Relaxed structures from a DFT study of P on Ga's site at the As core of the 90° Shockley partial in GaAs (F-43m)

They can include metastable forms and reference structures, such as a clean host or a free molecule. Learned potentials proposed many of the starting structures, and made any amorphous part.

The defect in the perfect supercell (As288Ga287P, charge +1), relaxed in r2SCAN:
576
Lattice="20.8284 -19.6372 0 20.8284 19.6372 0 0 0 16.0337" pbc="T T T"
Ga 20.826 -19.634 0
As 20.828 -17.179 -0.001
Ga 23.142 -16.364 0
As 16.203 -13.901 0
As 23.144 -13.908 0
Ga 18.517 -13.087 0
Ga 25.458 -13.092 0.001
As 11.572 -10.632 0
As 18.518 -10.632 -0.001
As 25.458 -10.634 0.001
Ga 13.887 -9.817 0
Ga 20.833 -9.816 0
Ga 27.772 -9.822 0.001
As 13.887 -7.362 0
As 20.837 -7.362 -0.001
Ga 9.255 -6.547 0.001
Ga 16.203 -6.546 0
Ga 23.152 -6.544 -0.001
Ga 30.119 -6.492 0.036
As 9.255 -4.092 0
As 16.203 -4.091 0
As 23.148 -4.089 -0.001
Ga 4.625 -3.275 0
Ga 11.57 -3.277 0
Ga 18.517 -3.275 0
Ga 25.462 -3.27 0
As 4.625 -0.82 0
As 11.571 -0.822 0
As 18.517 -0.82 0
As 25.461 -0.815 0
Ga 6.94 -0.006 0
Ga 13.886 -0.006 0
Ga 20.831 -0.001 0
As 6.94 2.449 0
As 13.886 2.449 0
As 20.83 2.455 0
As 27.773 2.458 0
As 34.716 2.471 0.002
Ga 9.255 3.261 0.001
Ga 16.202 3.262 0.001
Ga 23.144 3.273 0
Ga 30.086 3.279 0.002
Ga 37.03 3.281 0
As 9.254 5.715 0.001
As 16.203 5.717 0.002
As 23.143 5.728 0
As 30.085 5.735 0.001
Ga 11.568 6.527 0.004
Ga 18.515 6.541 0.001
Ga 25.457 6.547 0
Ga 32.4 6.55 0.001
As 11.57 8.981 0.003
As 18.515 8.998 0.002
As 25.456 9.002 0
Ga 13.903 9.766 0.031
Ga 20.829 9.818 0
Ga 27.77 9.82 0
As 20.824 12.274 0.002
As 27.768 12.275 0
Ga 23.139 13.092 0.002
As 23.138 15.547 0
Ga 19.671 -16.362 2.004
As 19.673 -13.906 2.004
As 26.613 -13.913 2.004
Ga 15.044 -13.088 2.005
Ga 21.987 -13.09 2.005
As 15.045 -10.632 2.004
As 21.988 -10.635 2.004
As 28.926 -10.642 2.005
Ga 10.414 -9.817 2.005
Ga 17.36 -9.817 2.004
Ga 24.301 -9.817 2.005
As 10.413 -7.362 2.005
As 17.362 -7.362 2.003
As 24.318 -7.362 1.998
As 31.236 -7.376 2.019
Ga 12.729 -6.547 2.005
Ga 19.677 -6.546 2.003
Ga 26.636 -6.543 1.994
Ga 33.51 -6.491 2.004
As 5.782 -4.091 2.004
As 12.729 -4.092 2.004
As 19.676 -4.091 2.003
As 26.626 -4.088 2
As 33.542 -4.049 1.975
Ga 8.097 -3.276 2.005
Ga 15.044 -3.276 2.005
Ga 21.99 -3.272 2.004
Ga 28.94 -3.265 1.998
Ga 35.868 -3.273 2.001
As 1.153 -0.818 2.003
As 8.098 -0.821 2.004
As 15.044 -0.821 2.004
As 21.989 -0.817 2.004
As 28.932 -0.81 2.004
As 35.868 -0.813 1.999
Ga 3.467 -0.002 2.004
Ga 10.412 -0.007 2.005
Ga 17.359 -0.005 2.005
Ga 24.303 0.001 2.004
Ga 31.247 0.006 2.001
Ga 38.18 0.003 2.003
As 10.413 2.447 2.005
As 17.359 2.45 2.005
As 3.469 2.453 2.004
As 24.302 2.456 2.004
As 31.243 2.463 2.005
As 38.185 2.46 2.004
Ga 5.783 3.268 2.004
Ga 12.728 3.261 2.006
Ga 19.673 3.27 2.005
Ga 26.615 3.274 2.004
Ga 33.557 3.28 2.006
As 12.729 5.715 2.007
As 19.672 5.727 2.005
As 26.614 5.73 2.004
As 33.558 5.736 2.005
Ga 8.098 6.538 2.004
Ga 15.048 6.516 2.014
Ga 21.986 6.546 2.005
Ga 28.928 6.549 2.005
As 15.058 8.966 2.032
As 21.984 9.002 2.005
As 28.928 9.004 2.005
Ga 10.414 9.797 2.003
Ga 17.356 9.816 2.004
Ga 24.298 9.819 2.005
As 17.32 12.277 1.984
As 24.295 12.274 2.006
Ga 19.649 13.095 1.995
Ga 26.61 13.091 2.005
As 19.66 15.55 1.999
Ga 21.977 16.364 2.003
Ga 20.825 -19.636 4.008
As 20.827 -17.181 4.008
Ga 23.141 -16.365 4.008
As 16.201 -13.905 4.008
As 23.143 -13.909 4.008
Ga 18.515 -13.089 4.008
Ga 25.457 -13.093 4.009
As 11.572 -10.632 4.009
As 18.517 -10.634 4.008
As 25.458 -10.637 4.008
Ga 13.887 -9.817 4.009
Ga 20.831 -9.817 4.008
Ga 27.771 -9.82 4.01
As 13.889 -7.362 4.008
As 20.838 -7.363 4.006
As 27.774 -7.364 4.009
Ga 9.254 -6.546 4.009
Ga 16.204 -6.547 4.009
Ga 23.154 -6.544 4.004
Ga 30.081 -6.538 4.018
As 9.255 -4.092 4.009
As 16.203 -4.092 4.008
As 23.149 -4.09 4.006
As 30.088 -4.085 4.008
As 37.024 -4.084 4.007
Ga 4.623 -3.274 4.008
Ga 11.57 -3.277 4.009
Ga 18.519 -3.276 4.008
Ga 25.464 -3.273 4.006
Ga 32.402 -3.266 4.003
As 4.625 -0.819 4.008
As 11.571 -0.822 4.009
As 18.518 -0.822 4.008
As 25.461 -0.818 4.007
As 32.4 -0.81 4.008
As 39.34 -0.814 4.007
Ga 6.94 -0.003 4.008
Ga 13.886 -0.007 4.009
Ga 20.832 -0.001 4.009
Ga 27.774 0.003 4.008
Ga 34.715 0.003 4.006
As 13.887 2.448 4.009
As 6.941 2.452 4.008
As 20.831 2.454 4.008
As 27.773 2.458 4.009
As 34.714 2.46 4.008
Ga 9.256 3.267 4.008
Ga 16.203 3.261 4.013
Ga 23.145 3.273 4.009
Ga 30.086 3.277 4.009
Ga 37.028 3.276 4.008
As 9.257 5.724 4.008
As 16.205 5.715 4.017
As 23.143 5.729 4.009
As 30.086 5.733 4.009
Ga 11.571 6.538 4.009
Ga 18.514 6.546 4.008
Ga 25.457 6.547 4.009
Ga 32.4 6.55 4.01
As 11.572 8.996 4.011
As 18.514 9.005 4.009
As 25.456 9.002 4.009
Ga 13.883 9.816 4.008
Ga 20.827 9.822 4.009
Ga 27.769 9.82 4.009
As 13.879 12.277 3.984
As 20.81 12.277 4.003
As 27.767 12.275 4.01
Ga 16.191 13.101 4.005
Ga 23.129 13.093 4.006
As 23.136 15.548 4.007
Ga 18.51 16.368 4.008
Ga 19.67 -16.363 6.013
As 19.672 -13.908 6.012
As 26.614 -13.911 6.012
Ga 15.044 -13.089 6.013
Ga 21.986 -13.091 6.013
As 15.045 -10.633 6.012
As 21.988 -10.636 6.012
As 28.928 -10.64 6.012
Ga 10.413 -9.817 6.013
Ga 17.359 -9.817 6.013
Ga 24.301 -9.819 6.013
As 10.414 -7.362 6.012
As 17.365 -7.362 6.012
As 24.303 -7.364 6.012
As 31.245 -7.365 6.013
Ga 12.729 -6.547 6.013
Ga 19.681 -6.546 6.013
Ga 26.614 -6.544 6.013
Ga 33.555 -6.54 6.013
As 5.78 -4.09 6.012
As 12.73 -4.092 6.012
As 19.677 -4.092 6.012
As 26.618 -4.089 6.013
As 33.556 -4.085 6.013
Ga 8.096 -3.275 6.013
Ga 15.044 -3.277 6.013
Ga 21.992 -3.274 6.013
Ga 28.931 -3.269 6.013
Ga 35.869 -3.268 6.013
As 1.154 -0.817 6.012
As 8.098 -0.82 6.012
As 15.045 -0.822 6.012
As 21.99 -0.819 6.012
As 28.93 -0.814 6.013
As 35.869 -0.812 6.013
Ga 3.468 -0.001 6.013
Ga 10.413 -0.005 6.013
Ga 17.361 -0.009 6.013
Ga 24.304 -0.001 6.013
Ga 31.244 0.005 6.013
Ga 38.184 0.002 6.013
As 17.363 2.444 6.012
As 3.47 2.454 6.012
As 10.414 2.451 6.012
As 24.302 2.455 6.012
As 31.243 2.46 6.013
As 38.185 2.458 6.012
Ga 5.784 3.27 6.013
Ga 12.729 3.266 6.012
Ga 19.674 3.272 6.013
Ga 26.615 3.274 6.013
Ga 33.557 3.276 6.013
As 12.729 5.723 6.012
As 19.672 5.73 6.012
As 26.614 5.73 6.012
As 33.558 5.732 6.012
Ga 8.099 6.541 6.013
Ga 15.04 6.545 6.012
Ga 21.986 6.548 6.013
Ga 28.928 6.549 6.013
As 15.04 9.005 6.012
As 21.985 9.004 6.012
As 28.928 9.004 6.012
Ga 10.412 9.816 6.012
Ga 17.354 9.822 6.013
Ga 24.298 9.821 6.013
As 17.344 12.277 6.013
As 24.286 12.276 6.013
Ga 19.661 13.095 6.013
Ga 26.604 13.092 6.013
As 19.666 15.55 6.013
Ga 21.98 16.366 6.013
Ga 20.825 -19.636 8.017
As 20.828 -17.18 8.016
Ga 23.141 -16.364 8.017
As 16.201 -13.905 8.016
As 23.143 -13.909 8.016
Ga 18.515 -13.089 8.017
Ga 25.457 -13.093 8.016
As 11.572 -10.632 8.016
As 18.517 -10.634 8.016
As 25.458 -10.637 8.016
Ga 13.887 -9.817 8.016
Ga 20.831 -9.817 8.017
Ga 27.771 -9.82 8.015
As 13.889 -7.362 8.016
As 20.838 -7.362 8.019
As 27.774 -7.364 8.016
Ga 9.254 -6.546 8.016
Ga 16.204 -6.547 8.016
Ga 23.154 -6.544 8.021
Ga 30.081 -6.538 8.007
As 9.255 -4.091 8.016
As 16.203 -4.092 8.016
As 23.15 -4.09 8.018
As 30.088 -4.084 8.018
As 37.024 -4.083 8.018
Ga 4.623 -3.274 8.018
Ga 11.57 -3.277 8.016
Ga 18.519 -3.276 8.017
Ga 25.464 -3.273 8.02
Ga 32.402 -3.266 8.024
As 4.625 -0.819 8.017
As 11.571 -0.822 8.016
As 18.518 -0.822 8.017
As 25.461 -0.818 8.018
As 32.4 -0.81 8.017
As 39.34 -0.814 8.018
Ga 6.94 -0.003 8.017
Ga 13.886 -0.007 8.016
Ga 20.832 -0.001 8.017
Ga 27.774 0.003 8.018
Ga 34.715 0.003 8.02
As 13.887 2.448 8.015
As 6.941 2.452 8.016
As 20.831 2.454 8.016
As 27.773 2.458 8.017
As 34.714 2.46 8.017
Ga 9.256 3.267 8.016
Ga 16.203 3.261 8.012
Ga 23.145 3.273 8.017
Ga 30.086 3.277 8.017
Ga 37.028 3.276 8.017
As 9.257 5.724 8.016
As 16.205 5.715 8.008
As 23.143 5.729 8.016
As 30.086 5.733 8.016
Ga 11.571 6.538 8.016
Ga 18.514 6.546 8.017
Ga 25.457 6.547 8.017
Ga 32.4 6.55 8.016
As 11.572 8.996 8.014
As 18.514 9.005 8.016
As 25.456 9.002 8.016
Ga 13.883 9.817 8.017
Ga 20.828 9.822 8.016
Ga 27.769 9.82 8.017
As 13.879 12.278 8.042
As 20.81 12.277 8.023
As 27.767 12.275 8.015
Ga 16.191 13.101 8.021
Ga 23.13 13.093 8.02
As 23.136 15.548 8.018
Ga 18.51 16.368 8.018
Ga 19.671 -16.362 10.021
As 19.673 -13.906 10.02
As 26.613 -13.913 10.02
Ga 15.044 -13.087 10.02
Ga 21.987 -13.09 10.021
As 15.045 -10.632 10.02
As 21.988 -10.634 10.02
As 28.926 -10.641 10.019
Ga 10.414 -9.817 10.02
Ga 17.36 -9.817 10.021
Ga 24.301 -9.817 10.02
As 10.413 -7.362 10.02
As 17.362 -7.362 10.021
As 24.318 -7.361 10.027
As 31.236 -7.376 10.006
Ga 12.729 -6.547 10.02
Ga 19.677 -6.546 10.022
Ga 26.636 -6.543 10.031
Ga 33.51 -6.491 10.022
As 5.782 -4.091 10.021
As 12.729 -4.091 10.02
As 19.676 -4.091 10.021
As 26.627 -4.088 10.025
Ga 8.097 -3.276 10.021
Ga 15.044 -3.276 10.021
Ga 21.99 -3.272 10.022
Ga 28.94 -3.265 10.028
Ga 35.868 -3.273 10.025
As 1.153 -0.818 10.021
As 8.098 -0.821 10.02
As 15.044 -0.821 10.02
As 21.989 -0.817 10.021
As 28.933 -0.81 10.021
As 35.868 -0.813 10.026
Ga 3.468 -0.002 10.021
Ga 10.413 -0.007 10.02
Ga 17.359 -0.005 10.02
Ga 24.303 0.001 10.022
Ga 31.247 0.006 10.026
Ga 38.18 0.004 10.022
As 10.413 2.448 10.019
As 3.47 2.454 10.02
As 17.36 2.45 10.019
As 24.302 2.456 10.021
As 31.244 2.463 10.02
As 38.185 2.46 10.021
Ga 5.784 3.269 10.021
Ga 12.728 3.261 10.019
Ga 19.673 3.271 10.02
Ga 26.616 3.274 10.021
Ga 33.557 3.281 10.02
As 12.729 5.715 10.017
As 19.672 5.727 10.019
As 26.614 5.73 10.021
As 33.558 5.736 10.02
Ga 8.098 6.538 10.021
Ga 15.048 6.516 10.011
Ga 21.986 6.546 10.021
Ga 28.928 6.549 10.02
As 15.058 8.966 9.992
As 21.984 9.002 10.02
As 28.928 9.004 10.02
Ga 10.414 9.797 10.021
Ga 17.356 9.817 10.021
Ga 24.298 9.819 10.021
As 17.32 12.277 10.041
As 24.295 12.274 10.019
Ga 19.649 13.095 10.031
Ga 26.61 13.091 10.02
As 19.66 15.55 10.026
Ga 21.977 16.364 10.023
As 33.541 -4.049 10.051
Ga 20.826 -19.634 12.025
As 20.828 -17.179 12.025
Ga 23.142 -16.364 12.025
As 16.203 -13.901 12.024
As 23.144 -13.908 12.024
Ga 18.517 -13.087 12.025
Ga 25.458 -13.092 12.024
As 11.572 -10.632 12.025
As 18.518 -10.632 12.025
As 25.458 -10.634 12.023
Ga 13.887 -9.817 12.025
Ga 20.833 -9.816 12.025
Ga 27.773 -9.822 12.024
As 13.888 -7.361 12.025
As 20.837 -7.361 12.026
As 27.811 -7.362 12.042
Ga 9.255 -6.547 12.025
Ga 16.203 -6.546 12.025
Ga 23.152 -6.544 12.027
Ga 30.119 -6.492 11.989
As 9.256 -4.092 12.025
As 16.203 -4.091 12.025
As 23.148 -4.089 12.025
As 30.123 -4.05 12.028
Ga 4.625 -3.275 12.025
Ga 11.571 -3.277 12.025
Ga 18.517 -3.275 12.025
Ga 25.462 -3.27 12.026
As 4.625 -0.82 12.025
As 11.571 -0.822 12.025
As 18.517 -0.82 12.025
As 25.462 -0.815 12.025
As 32.403 -0.799 12.028
As 39.34 -0.809 12.027
Ga 6.94 -0.006 12.025
Ga 13.886 -0.006 12.025
Ga 20.831 -0.001 12.025
Ga 27.776 0.002 12.028
Ga 34.711 0.017 12.031
As 6.94 2.449 12.025
As 13.886 2.449 12.025
As 20.83 2.455 12.024
As 27.773 2.458 12.025
As 34.716 2.472 12.023
Ga 9.255 3.261 12.024
Ga 16.202 3.262 12.024
Ga 23.144 3.273 12.025
Ga 30.086 3.279 12.024
Ga 37.03 3.281 12.025
As 9.254 5.715 12.024
As 16.203 5.717 12.022
As 23.143 5.729 12.025
As 30.085 5.735 12.024
Ga 11.568 6.527 12.021
Ga 18.515 6.541 12.024
Ga 25.457 6.547 12.025
Ga 32.4 6.55 12.025
As 11.569 8.981 12.021
As 18.515 8.998 12.023
As 25.456 9.002 12.025
Ga 13.903 9.766 11.994
Ga 20.829 9.818 12.025
Ga 27.77 9.82 12.025
As 13.88 12.249 12.029
As 20.824 12.274 12.023
As 27.768 12.275 12.025
Ga 23.139 13.092 12.024
As 23.138 15.547 12.025
Ga 18.501 16.373 12.03
As 37.006 -4.049 12.055
Ga 32.465 -3.256 12.137
Ga 16.213 13.146 12.069
Ga 19.672 -16.36 14.029
As 19.674 -13.904 14.029
As 26.604 -13.924 14.029
Ga 15.045 -13.086 14.029
Ga 21.988 -13.089 14.029
As 28.896 -10.674 14.029
As 15.045 -10.631 14.029
As 21.99 -10.634 14.029
Ga 10.414 -9.817 14.03
Ga 17.36 -9.816 14.029
Ga 24.304 -9.817 14.029
As 10.413 -7.362 14.029
As 17.362 -7.361 14.029
As 24.314 -7.362 14.029
As 31.251 -7.391 14.03
Ga 12.729 -6.547 14.029
Ga 19.677 -6.545 14.029
Ga 26.628 -6.538 14.03
As 33.556 -4.293 14.031
As 5.782 -4.091 14.029
As 12.729 -4.092 14.029
As 19.676 -4.09 14.029
As 26.62 -4.085 14.029
Ga 8.097 -3.276 14.03
Ga 15.044 -3.276 14.029
Ga 21.99 -3.272 14.03
Ga 28.935 -3.274 14.03
Ga 35.74 -3.255 14.03
As 1.153 -0.818 14.029
As 8.098 -0.821 14.029
As 15.044 -0.821 14.029
As 21.989 -0.817 14.029
As 28.937 -0.814 14.03
As 35.868 -0.798 14.029
Ga 3.467 -0.004 14.03
Ga 10.413 -0.007 14.029
Ga 17.359 -0.006 14.029
Ga 24.303 0.001 14.03
Ga 31.25 0.016 14.03
Ga 38.178 0.008 14.03
As 3.466 2.45 14.029
As 10.414 2.449 14.029
As 17.36 2.449 14.029
As 24.302 2.456 14.029
As 31.242 2.47 14.029
As 38.187 2.465 14.029
Ga 5.779 3.26 14.029
Ga 12.728 3.265 14.029
Ga 19.673 3.27 14.029
Ga 26.616 3.275 14.03
Ga 33.557 3.281 14.03
As 12.729 5.721 14.029
As 19.671 5.727 14.029
As 26.614 5.73 14.029
As 33.558 5.737 14.029
Ga 8.088 6.514 14.029
Ga 15.048 6.528 14.029
Ga 21.986 6.545 14.03
Ga 28.928 6.549 14.03
As 15.047 8.982 14.029
As 21.985 9.001 14.029
As 28.928 9.004 14.029
Ga 10.377 9.763 14.029
Ga 17.356 9.799 14.029
Ga 24.299 9.819 14.03
P 12.729 11.769 14.029
As 17.371 12.263 14.029
As 24.295 12.274 14.029
Ga 19.68 13.099 14.03
Ga 26.61 13.091 14.03
As 19.666 15.552 14.029
Ga 21.981 16.365 14.03
Ga 32.464 -3.257 15.925
As 27.811 -7.362 16.017
As 30.123 -4.051 16.031
As 37.006 -4.049 16.004
As 32.402 -0.799 16.032
As 39.34 -0.809 16.032
Ga 27.776 0.002 16.031
Ga 34.711 0.017 16.029
As 13.88 12.25 16.03
Ga 16.213 13.146 15.99
Ga 18.501 16.373 16.029
